Relaxed structures from a DFT study of interstitial Y in Si (Fd-3m)

They can include metastable forms and reference structures, such as a clean host or a free molecule. Learned potentials proposed many of the starting structures, and made any amorphous part.

A periodic cell (Si256Y, charge +3), relaxed in r2SCAN:
257
Lattice="-10.8885 10.8885 10.8885 10.8885 -10.8885 10.8885 10.8885 10.8885 -10.8885" pbc="T T T"
Si 8.157 8.159 -5.436
Si 6.796 6.798 -4.074
Si 12.232 6.766 -4.043
Si 9.497 9.499 -4.035
Si 6.764 12.234 -4.043
Si 10.889 2.716 -2.718
Si 8.169 5.444 -2.721
Si 13.618 5.422 -2.699
Si 5.442 8.171 -2.721
Si 10.894 8.156 -2.693
Si 8.154 10.896 -2.693
Si 5.42 13.621 -2.699
Si 9.528 1.359 -1.359
Si 6.81 4.084 -1.36
Si 4.081 6.812 -1.36
Si 12.242 4.073 -1.35
Si 9.522 6.797 -1.347
Si 6.795 9.524 -1.347
Si 4.071 12.245 -1.35
Si 2.836 2.838 -0.114
Si 10.887 0.001 0.002
Si 8.174 2.726 -0.002
Si 13.605 2.718 0.006
Si 10.889 5.441 0.007
Si 5.465 5.468 -0.008
Si 2.724 8.177 -0.003
Si 8.17 8.172 0.005
Si -0.001 10.889 0.002
Si 5.439 10.892 0.007
Si 2.716 13.607 0.006
Si 1.5 1.502 1.221
Si 17.645 1.391 1.333
Si 1.389 17.647 1.333
Si 9.53 -1.359 1.363
Si 14.953 -1.362 1.36
Si 6.821 1.363 1.361
Si 12.243 1.361 1.363
Si 4.121 4.123 1.378
Si 9.528 4.083 1.365
Si 14.957 4.093 1.357
Si 1.361 6.823 1.36
Si 6.814 6.816 1.367
Si 12.245 6.807 1.364
Si -1.362 9.533 1.363
Si 4.081 9.53 1.365
Si 9.527 9.529 1.367
Si 1.359 12.245 1.363
Si 6.805 12.247 1.364
Si 4.091 14.959 1.357
Si 10.887 -2.721 2.723
Y -0.001 0.001 2.723
Si 2.856 0.001 2.723
Si 8.175 0.001 2.723
Si 13.599 0.001 2.723
Si 18.918 0.001 2.723
Si 5.471 2.734 2.716
Si 10.887 2.722 2.723
Si 16.303 2.734 2.73
Si -0.002 2.858 2.723
Si 8.171 5.448 2.721
Si 13.603 5.448 2.725
Si 2.732 5.473 2.716
Si -0.001 8.177 2.723
Si 5.446 8.174 2.72
Si 10.887 8.168 2.723
Si -2.723 10.889 2.723
Si 2.72 10.889 2.723
Si 8.166 10.889 2.723
Si -0.001 13.601 2.723
Si 5.446 13.605 2.725
Si 2.732 16.305 2.73
Si -0.001 18.92 2.723
Si 9.528 -4.082 4.081
Si 6.821 -1.362 4.086
Si 12.243 -1.359 4.083
Si 17.645 -1.389 4.113
Si 4.129 1.391 4.113
Si 9.531 1.361 4.083
Si 14.953 1.363 4.085
Si 1.389 4.131 4.113
Si 6.817 4.093 4.089
Si 12.246 4.083 4.081
Si -1.364 6.823 4.085
Si 4.091 6.819 4.088
Si 9.529 6.807 4.082
Si 1.359 9.533 4.083
Si 6.805 9.531 4.082
Si -1.362 12.246 4.083
Si 4.081 12.248 4.081
Si 1.361 14.955 4.085
Si -1.392 17.647 4.113
Si 1.5 -1.501 4.225
Si -1.503 1.502 4.225
Si 10.889 -5.44 5.439
Si 8.174 -2.725 5.448
Si 13.605 -2.716 5.44
Si 10.887 0.001 5.444
Si 8.169 2.718 5.44
Si 13.6 2.726 5.448
Si 5.443 5.446 5.441
Si 10.885 5.441 5.439
Si -2.727 8.176 5.448
Si 2.715 8.171 5.44
Si 8.162 8.164 5.436
Si -0.001 10.889 5.444
Si 5.439 10.887 5.438
Si -2.719 13.607 5.44
Si 2.724 13.602 5.448
Si 5.471 -0.006 5.456
Si 16.303 0.008 5.456
Si 2.729 2.731 5.453
Si -0.008 5.473 5.456
Si 0.005 16.305 5.456
Si 2.836 -2.837 5.56
Si -0.001 0.001 5.58
Si -2.839 2.838 5.56
Si 6.81 -4.082 6.806
Si 12.243 -4.072 6.796
Si 9.528 -1.357 6.805
Si 14.957 -1.365 6.815
Si 4.121 -1.345 6.846
Si 6.817 1.366 6.815
Si 12.246 1.359 6.805
Si -1.347 4.123 6.846
Si 4.09 4.092 6.814
Si 9.532 4.073 6.796
Si 14.964 4.084 6.806
Si -4.084 6.812 6.806
Si 1.364 6.819 6.815
Si 6.804 6.806 6.8
Si 12.252 6.797 6.793
Si -1.36 9.53 6.805
Si 4.071 9.533 6.796
Si 9.524 9.527 6.789
Si -4.074 12.245 6.796
Si 1.357 12.248 6.805
Si 6.795 12.255 6.793
Si -1.367 14.959 6.815
Si 4.081 14.966 6.806
Si 1.389 1.391 6.854
Si 13.618 -5.421 8.144
Si 8.156 5.422 8.145
Si 5.42 8.158 8.144
Si 10.88 8.156 8.139
Si 8.154 10.882 8.139
Si -5.423 13.621 8.145
Si 8.169 -5.443 8.167
Si 5.466 -2.731 8.19
Si 10.889 -2.715 8.164
Si 2.732 -0.006 8.196
Si 8.171 -0.002 8.171
Si 13.603 0.003 8.171
Si -0.008 2.734 8.195
Si 5.443 2.719 8.168
Si 10.885 2.716 8.164
Si 2.717 5.446 8.168
Si 13.605 5.444 8.167
Si -2.733 5.468 8.19
Si -5.445 8.171 8.167
Si -0.004 8.173 8.171
Si -2.717 10.892 8.164
Si 2.714 10.887 8.164
Si 5.442 13.607 8.166
Si 6.796 -6.797 9.52
Si 12.232 -6.765 9.489
Si 4.081 -4.082 9.535
Si 9.522 -4.07 9.519
Si 1.361 -1.362 9.546
Si 6.814 -1.355 9.539
Si 12.245 -1.358 9.529
Si -1.364 1.363 9.545
Si 4.091 1.366 9.541
Si 9.529 1.359 9.529
Si -4.084 4.084 9.535
Si 1.364 4.093 9.541
Si 6.804 4.077 9.529
Si 12.253 4.071 9.519
Si -6.799 6.798 9.52
Si -1.357 6.816 9.539
Si 4.075 6.806 9.529
Si 9.542 6.766 9.489
Si -4.072 9.524 9.519
Si 1.357 9.531 9.529
Si 6.764 9.544 9.489
Si -6.768 12.234 9.489
Si 4.069 12.254 9.519
Si 8.05 8.052 10.774
Si 8.157 -8.158 10.881
Si 5.442 -5.443 10.893
Si 10.894 -5.415 10.878
Si 2.724 -2.725 10.899
Si 8.17 -2.717 10.895
Si -0.001 0.001 10.899
Si 5.446 -0.002 10.896
Si -2.727 2.726 10.899
Si 2.716 2.718 10.894
Si 8.162 2.713 10.886
Si -5.445 5.444 10.893
Si -0.004 5.448 10.896
Si 5.42 5.422 10.88
Si 10.88 5.417 10.878
Si -8.16 8.159 10.882
Si -2.719 8.172 10.894
Si 2.711 8.164 10.886
Si -5.418 10.896 10.879
Si 5.414 10.882 10.878
Si 9.385 9.387 12.11
Si 9.497 -6.757 12.221
Si 6.795 -4.07 12.246
Si 9.525 4.067 12.249
Si -4.072 6.797 12.246
Si -6.759 9.499 12.222
Si 4.081 -1.357 12.253
Si 1.359 1.361 12.255
Si 6.805 1.359 12.254
Si -1.36 4.083 12.253
Si 4.071 4.073 12.256
Si 1.357 6.807 12.253
Si 6.764 6.766 12.266
Si 8.154 -5.415 13.618
Si 5.439 -2.715 13.614
Si 2.72 0.001 13.611
Si -0.001 2.722 13.611
Si 5.439 2.716 13.609
Si -2.717 5.441 13.614
Si 2.714 5.441 13.609
Si 8.154 5.416 13.605
Si -5.417 8.156 13.618
Si 5.415 8.156 13.605
Si 6.764 -6.765 14.956
Si 4.071 -4.072 14.967
Si 1.359 -1.359 14.968
Si 6.805 -1.358 14.97
Si -1.361 1.361 14.968
Si 4.081 1.359 14.97
Si -4.074 4.073 14.967
Si 1.357 4.083 14.97
Si 6.795 4.071 14.977
Si -6.767 6.767 14.957
Si 4.069 6.797 14.977
Si 5.42 -5.421 16.343
Si 2.715 -2.716 16.329
Si -0.002 0.001 16.324
Si 5.446 0.003 16.327
Si -2.718 2.718 16.329
Si 2.724 2.726 16.324
Si -5.423 5.422 16.343
Si 5.442 5.444 16.33
Si 4.091 -1.365 17.682
Si 1.361 1.363 17.677
Si -1.367 4.093 17.682
Si 4.081 4.084 17.688
Si 2.731 0.008 19.027
Si 0.005 2.734 19.027
Si 1.389 -1.389 20.369
Si -1.392 1.391 20.369
Si -0.001 0.001 21.642

A periodic cell (Si256Y, charge +2, net moment 1 μB), relaxed in r2SCAN:
257
Lattice="-10.8885 10.8885 10.8885 10.8885 -10.8885 10.8885 10.8885 10.8885 -10.8885" pbc="T T T"
Si 8.16 8.16 -5.438
Si 10.88 10.88 -5.345
Si 6.798 6.798 -4.077
Si 12.235 6.767 -4.045
Si 9.503 9.503 -4.045
Si 6.767 12.235 -4.045
Si 10.89 2.717 -2.719
Si 8.168 5.443 -2.721
Si 13.617 5.422 -2.7
Si 5.443 8.168 -2.721
Si 10.893 8.157 -2.699
Si 2.717 10.89 -2.719
Si 8.157 10.893 -2.699
Si 5.422 13.617 -2.7
Si 9.529 1.359 -1.36
Si 6.81 4.082 -1.36
Si 4.082 6.81 -1.361
Si 9.524 6.797 -1.351
Si 1.359 9.529 -1.36
Si 6.797 9.524 -1.351
Si 12.246 4.071 -1.35
Si 4.071 12.246 -1.35
Si 2.819 2.819 -0.098
Si 10.889 0.001 0.002
Si 8.173 2.724 -0.002
Si 13.608 2.716 0.006
Si 10.89 5.441 0.005
Si 5.462 5.462 -0.006
Si 2.724 8.173 -0.002
Si 8.17 8.17 0.003
Si 0.001 10.889 0.002
Si 5.441 10.89 0.005
Si 10.887 10.887 0.007
Si 2.716 13.608 0.006
Si 1.487 1.488 1.234
Si 17.663 1.379 1.343
Si 1.379 17.663 1.343
Si 9.531 -1.359 1.362
Si 6.818 1.362 1.36
Si 12.247 1.359 1.363
Si 4.116 4.116 1.376
Si 9.529 4.082 1.363
Si 14.963 4.089 1.358
Si 1.361 6.818 1.36
Si 6.814 6.814 1.365
Si 12.247 6.805 1.362
Si -1.359 9.531 1.362
Si 4.082 9.529 1.363
Si 9.528 9.528 1.364
Si 1.359 12.247 1.363
Si 6.805 12.247 1.362
Si 4.089 14.963 1.358
Si 10.889 -2.721 2.721
Y 0.014 0.015 2.707
Si 2.881 -0.021 2.743
Si 8.174 -0.001 2.722
Si 13.603 -0.001 2.723
Si 18.955 -0.009 2.731
Si 5.469 2.734 2.719
Si 10.889 2.72 2.721
Si 16.312 2.729 2.726
Si -0.021 2.882 2.743
Si 8.173 5.449 2.72
Si 13.606 5.446 2.723
Si 2.734 5.47 2.719
Si -0.001 8.174 2.722
Si 5.449 8.173 2.72
Si 10.889 8.167 2.722
Si -2.721 10.889 2.721
Si 2.72 10.889 2.721
Si 8.167 10.889 2.722
Si -0.001 13.603 2.723
Si 5.446 13.606 2.723
Si 2.729 16.312 2.726
Si -0.009 18.956 2.731
Si 6.817 -1.362 4.084
Si 12.246 -1.361 4.083
Si 17.656 -1.386 4.107
Si 4.134 1.389 4.115
Si 9.531 1.36 4.081
Si 14.959 1.362 4.084
Si 1.389 4.134 4.115
Si 6.819 4.092 4.087
Si 12.248 4.08 4.078
Si -1.362 6.817 4.084
Si 4.092 6.819 4.087
Si 9.531 6.807 4.081
Si 1.36 9.531 4.081
Si 6.807 9.531 4.081
Si -1.361 12.246 4.083
Si 4.08 12.248 4.078
Si 1.362 14.959 4.084
Si -1.386 17.656 4.107
Si 1.531 -1.484 4.206
Si -1.484 1.532 4.205
Si 8.173 -2.724 5.446
Si 13.607 -2.719 5.44
Si 10.889 0.001 5.443
Si 2.729 2.729 5.45
Si 8.171 2.717 5.44
Si 13.604 2.724 5.446
Si 5.444 5.444 5.44
Si 10.887 5.438 5.435
Si -2.724 8.173 5.446
Si 2.717 8.171 5.44
Si 8.164 8.164 5.437
Si 0.001 10.889 5.443
Si 5.438 10.887 5.435
Si -2.719 13.607 5.441
Si 2.724 13.604 5.446
Si 5.472 -0.002 5.459
Si 16.309 0.004 5.453
Si -0.002 5.472 5.459
Si 0.004 16.309 5.453
Si 2.83 -2.831 5.553
Si -2.831 2.83 5.553
Si 6.811 -4.083 6.805
Si 12.245 -4.075 6.796
Si 9.529 -1.358 6.803
Si 14.961 -1.365 6.813
Si 4.12 -1.347 6.841
Si 1.379 1.379 6.836
Si 6.821 1.364 6.818
Si 12.248 1.359 6.805
Si -1.347 4.12 6.841
Si 4.089 4.089 6.811
Si 9.533 4.073 6.795
Si 14.966 4.083 6.805
Si -4.083 6.811 6.805
Si 1.364 6.821 6.818
Si 6.805 6.805 6.799
Si 12.253 6.793 6.789
Si -1.358 9.529 6.803
Si 4.073 9.533 6.795
Si 9.526 9.526 6.793
Si -4.075 12.245 6.796
Si 1.359 12.248 6.805
Si 6.793 12.253 6.789
Si -1.365 14.961 6.813
Si 4.083 14.966 6.805
Si 13.616 -5.426 8.148
Si 8.159 5.423 8.145
Si 5.423 8.159 8.145
Si 10.886 8.152 8.138
Si 8.152 10.886 8.138
Si -5.426 13.616 8.148
Si 8.17 -5.444 8.166
Si 5.465 -2.729 8.187
Si 10.89 -2.715 8.162
Si 2.729 -0.004 8.187
Si 8.175 -0.001 8.172
Si -0.004 2.729 8.187
Si 5.445 2.719 8.167
Si 10.888 2.718 8.164
Si 2.719 5.445 8.167
Si 13.608 5.443 8.165
Si -2.729 5.465 8.187
Si -5.444 8.17 8.166
Si -0.001 8.176 8.172
Si -2.715 10.89 8.162
Si 2.718 10.888 8.164
Si 5.443 13.608 8.165
Si 6.799 -6.8 9.522
Si 12.234 -6.773 9.494
Si 4.083 -4.083 9.533
Si 9.524 -4.07 9.518
Si 1.362 -1.362 9.54
Si 6.816 -1.356 9.537
Si -1.362 1.362 9.54
Si 4.089 1.364 9.536
Si 9.532 1.36 9.53
Si -4.083 4.083 9.533
Si 1.364 4.089 9.536
Si 6.805 4.077 9.527
Si 12.253 4.075 9.521
Si -6.8 6.799 9.522
Si -1.356 6.816 9.537
Si 4.077 6.805 9.527
Si 9.542 6.769 9.49
Si -4.07 9.524 9.518
Si 1.36 9.532 9.53
Si 6.769 9.542 9.49
Si 12.277 9.495 9.477
Si -6.773 12.234 9.494
Si 4.075 12.253 9.521
Si 9.495 12.277 9.477
Si 10.868 10.867 10.729
Si 8.057 8.057 10.781
Si 8.161 -8.16 10.882
Si 5.443 -5.443 10.891
Si 10.891 -5.419 10.877
Si 2.724 -2.724 10.895
Si 8.17 -2.718 10.893
Si 5.446 -0.001 10.893
Si -2.724 2.724 10.895
Si 2.716 2.716 10.891
Si 8.164 2.715 10.886
Si -5.443 5.443 10.891
Si -0.001 5.446 10.893
Si 5.422 5.422 10.881
Si 10.884 5.423 10.882
Si -8.16 8.161 10.882
Si -2.718 8.17 10.893
Si 2.715 8.164 10.886
Si -5.419 10.891 10.877
Si 5.423 10.884 10.882
Si 9.405 9.405 12.079
Si 9.495 -6.755 12.221
Si 6.793 -4.067 12.246
Si 9.526 4.07 12.248
Si -4.067 6.793 12.246
Si -6.755 9.495 12.222
Si 4.07 9.526 12.248
Si 4.08 -1.356 12.25
Si 1.359 1.359 12.252
Si 6.805 1.36 12.252
Si -1.356 4.08 12.25
Si 4.071 4.071 12.253
Si 1.36 6.805 12.252
Si 6.767 6.767 12.264
Si 8.152 -5.416 13.612
Si 5.438 -2.713 13.611
Si 2.72 0.001 13.61
Si 0.001 2.72 13.61
Si 5.441 2.717 13.609
Si -2.713 5.438 13.611
Si 2.717 5.441 13.609
Si 8.157 5.421 13.606
Si -5.416 8.152 13.613
Si 5.421 8.157 13.606
Si 6.769 -6.768 14.957
Si 4.073 -4.073 14.966
Si 1.36 -1.359 14.968
Si 6.807 -1.359 14.968
Si -1.359 1.36 14.968
Si 4.082 1.359 14.97
Si -4.073 4.073 14.966
Si 1.359 4.082 14.97
Si 6.797 4.073 14.975
Si -6.768 6.769 14.957
Si -1.359 6.807 14.968
Si 4.073 6.797 14.975
Si 5.423 -5.423 16.34
Si 2.717 -2.718 16.328
Si -0.001 -0.001 16.325
Si 5.449 0.001 16.326
Si -2.718 2.717 16.328
Si 2.724 2.724 16.326
Si -5.423 5.423 16.34
Si 0.001 5.449 16.325
Si 5.443 5.443 16.331
Si 4.092 -1.365 17.68
Si 1.361 1.361 17.681
Si -1.365 4.092 17.68
Si 4.082 4.082 17.689
Si 2.734 0.003 19.029
Si 0.003 2.734 19.029

A periodic cell (Si256Y, charge +1, net moment 2 μB), relaxed in r2SCAN:
257
Lattice="-10.8885 10.8885 10.8885 10.8885 -10.8885 10.8885 10.8885 10.8885 -10.8885" pbc="T T T"
Si 8.16 8.164 -5.441
Si 9.524 4.074 -4.074
Si 6.801 6.802 -4.08
Si 9.512 9.506 -4.053
Si 6.773 12.235 -4.053
Si 12.237 6.767 -4.045
Si 10.887 2.716 -2.717
Si 8.166 5.444 -2.721
Si 13.615 5.422 -2.699
Si 5.442 8.168 -2.722
Si 10.889 8.157 -2.702
Si 8.161 10.889 -2.705
Si 5.427 13.615 -2.705
Si 9.527 1.358 -1.359
Si 6.808 4.083 -1.36
Si 4.082 6.81 -1.361
Si 9.524 6.796 -1.351
Si 6.799 9.524 -1.354
Si 4.073 12.246 -1.352
Si 12.244 4.071 -1.348
Si 2.813 2.814 -0.091
Si 10.887 0.001 0.002
Si 8.169 2.723 -0.001
Si 13.606 2.717 0.006
Si 10.887 5.44 0.006
Si 5.46 5.462 -0.004
Si 2.722 8.171 -0.001
Si 8.17 8.17 0.002
Si -0.001 10.89 0.003
Si 5.441 10.889 0.003
Si 2.718 13.609 0.005
Si 1.452 1.501 1.222
Si 17.648 1.388 1.334
Si 1.383 17.664 1.346
Si 9.528 -1.359 1.362
Si 14.962 -1.361 1.36
Si 6.813 1.361 1.361
Si 12.246 1.358 1.364
Si 4.113 4.115 1.376
Si 9.527 4.082 1.365
Si 14.957 4.094 1.358
Si 1.36 6.814 1.36
Si 6.813 6.815 1.365
Si 12.244 6.809 1.362
Si -1.359 9.531 1.364
Si 4.082 9.529 1.363
Si 9.528 9.529 1.363
Si 1.359 12.248 1.362
Si 6.807 12.247 1.361
Si -1.362 14.964 1.361
Si 4.092 14.962 1.359
Si 10.888 -2.72 2.721
Y -0.005 0.005 2.718
Si 2.819 -0.024 2.746
Si 8.17 0 2.723
Si 13.605 -0.001 2.724
Si 18.902 -0.001 2.724
Si 5.46 2.728 2.722
Si 10.887 2.72 2.722
Si 16.309 2.735 2.721
Si 0.001 2.875 2.724
Si 8.169 5.447 2.722
Si 2.733 5.468 2.723
Si 13.602 5.45 2.722
Si 0.001 8.172 2.723
Si 5.449 8.175 2.722
Si 10.886 8.169 2.722
Si -2.72 10.89 2.722
Si 2.719 10.889 2.721
Si 8.168 10.889 2.722
Si 0 13.607 2.723
Si 5.448 13.605 2.722
Si 2.731 16.313 2.724
Si 0.023 18.958 2.746
Si 9.527 -4.08 4.078
Si 6.813 -1.361 4.084
Si 12.246 -1.36 4.083
Si 17.647 -1.386 4.109
Si 4.113 1.377 4.106
Si 9.528 1.361 4.082
Si 14.962 1.362 4.083
Si 1.386 4.13 4.109
Si 6.812 4.089 4.087
Si 12.247 4.081 4.079
Si -1.363 6.814 4.083
Si 4.093 6.82 4.086
Si 9.528 6.807 4.082
Si 1.36 9.531 4.083
Si 6.807 9.532 4.082
Si -1.361 12.248 4.082
Si 4.08 12.249 4.078
Si 1.361 14.964 4.084
Si -1.377 17.664 4.106
Si 1.508 -1.508 4.231
Si -1.501 1.501 4.175
Si 10.887 -5.438 5.436
Si 16.331 -5.444 5.443
Si 8.17 -2.722 5.445
Si 13.606 -2.719 5.442
Si 10.888 0.002 5.442
Si 2.724 2.729 5.447
Si 8.168 2.718 5.441
Si 13.605 2.723 5.445
Si 5.444 5.446 5.443
Si 10.887 5.439 5.437
Si -2.724 8.171 5.445
Si 2.719 8.171 5.442
Si 8.165 8.166 5.44
Si -0.002 10.889 5.442
Si 5.438 10.889 5.436
Si -2.718 13.609 5.441
Si 2.722 13.606 5.445
Si 0.023 -0.024 5.542
Si 5.464 -0.001 5.454
Si 16.308 0 5.456
Si -2.814 2.814 5.536
Si 0 5.468 5.456
Si 0.001 16.313 5.454
Si 2.831 -2.832 5.554
Si 6.81 -4.083 6.805
Si 12.243 -4.074 6.797
Si 9.527 -1.356 6.803
Si 14.957 -1.363 6.816
Si 4.121 -1.349 6.844
Si 1.383 1.376 6.835
Si 6.814 1.364 6.815
Si 12.247 1.36 6.805
Si -1.346 4.115 6.836
Si 4.086 4.087 6.809
Si 9.531 4.075 6.796
Si 14.967 4.083 6.805
Si -4.084 6.81 6.805
Si 1.363 6.82 6.816
Si 6.805 6.807 6.801
Si 12.252 6.795 6.792
Si -1.36 9.529 6.805
Si 4.074 9.533 6.797
Si 9.526 9.528 6.797
Si -4.075 12.246 6.796
Si 1.355 12.249 6.803
Si 6.794 12.253 6.791
Si 4.082 14.967 6.805
Si 13.613 -5.427 8.15
Si 8.162 5.428 8.15
Si 5.427 8.163 8.15
Si 10.888 8.155 8.143
Si 8.153 10.89 8.144
Si -5.428 13.615 8.15
Si 8.168 -5.442 8.165
Si 5.466 -2.727 8.189
Si 10.887 -2.713 8.161
Si 2.731 -0.001 8.187
Si 8.172 0.001 8.171
Si 13.602 0.001 8.172
Si -0.001 2.728 8.183
Si 5.445 2.722 8.168
Si 10.888 2.719 8.164
Si 2.72 5.446 8.167
Si 13.608 5.444 8.165
Si -2.727 5.462 8.183
Si -5.444 8.168 8.165
Si -0.001 8.175 8.172
Si -2.72 10.889 8.164
Si 2.713 10.889 8.161
Si 5.442 13.608 8.165
Si 6.799 -6.799 9.522
Si 12.234 -6.775 9.497
Si 4.082 -4.083 9.533
Si 9.524 -4.069 9.517
Si 1.361 -1.361 9.536
Si 6.817 -1.356 9.54
Si 12.245 -1.359 9.53
Si -1.362 1.361 9.536
Si 4.092 1.364 9.537
Si 9.53 1.362 9.53
Si -4.083 4.083 9.531
Si 1.364 4.089 9.535
Si 6.805 4.08 9.528
Si 12.252 4.077 9.522
Si -6.803 6.802 9.524
Si -1.358 6.815 9.536
Si 4.078 6.807 9.528
Si 9.542 6.775 9.496
Si -4.077 9.524 9.522
Si 1.359 9.532 9.53
Si 6.774 9.542 9.497
Si -6.776 12.235 9.496
Si 4.068 12.253 9.517
Si 8.074 8.075 10.797
Si 8.158 -8.158 10.881
Si 5.442 -5.442 10.891
Si 10.887 -5.421 10.876
Si 2.722 -2.722 10.893
Si 8.172 -2.718 10.895
Si 0 0 10.893
Si 5.448 0.001 10.895
Si -2.724 2.723 10.892
Si 2.718 2.718 10.891
Si 8.165 2.719 10.888
Si -5.444 5.444 10.889
Si -0.001 5.447 10.892
Si 5.427 5.428 10.885
Si 10.888 5.428 10.884
Si -8.164 8.164 10.883
Si -2.721 8.17 10.893
Si 2.717 8.166 10.888
Si -5.428 10.889 10.884
Si 5.421 10.89 10.876
Si 9.387 9.437 12.11
Si 9.5 -6.76 12.223
Si 6.794 -4.069 12.247
Si -1.358 4.082 12.25
Si -4.074 6.796 12.247
Si -6.776 9.506 12.235
Si 4.08 -1.356 12.25
Si 1.359 1.361 12.251
Si 6.807 1.362 12.253
Si 4.073 4.075 12.253
Si 1.359 6.807 12.251
Si 6.773 6.775 12.265
Si 8.153 -5.421 13.61
Si 5.438 -2.713 13.61
Si 2.719 0.002 13.611
Si -0.001 2.72 13.61
Si 5.441 2.719 13.611
Si -2.717 5.44 13.61
Si 2.714 5.439 13.61
Si 8.161 5.428 13.611
Si -5.424 8.157 13.612
Si 5.42 8.155 13.611
Si 6.774 -6.775 14.957
Si 4.074 -4.074 14.966
Si 1.36 -1.36 14.969
Si 6.807 -1.359 14.967
Si -1.359 1.358 14.969
Si 4.082 1.36 14.97
Si -4.071 4.071 14.967
Si 1.356 4.081 14.97
Si 6.799 4.077 14.975
Si -6.768 6.767 14.96
Si 4.069 6.795 14.975
Si 5.427 -5.427 16.336
Si 2.719 -2.719 16.329
Si 0.001 -0.001 16.328
Si 5.449 0.001 16.325
Si -2.717 2.717 16.329
Si 2.722 2.723 16.328
Si -5.422 5.422 16.338
Si 4.093 -1.363 17.68
Si 1.36 1.362 17.685
Si -1.365 4.094 17.68
Si 4.082 4.083 17.69
Si 2.733 0 19.031
Si -0.002 2.735 19.032
Si 1.386 -1.386 20.37
Si -1.389 1.388 20.371
Si 0.001 -0.001 21.625
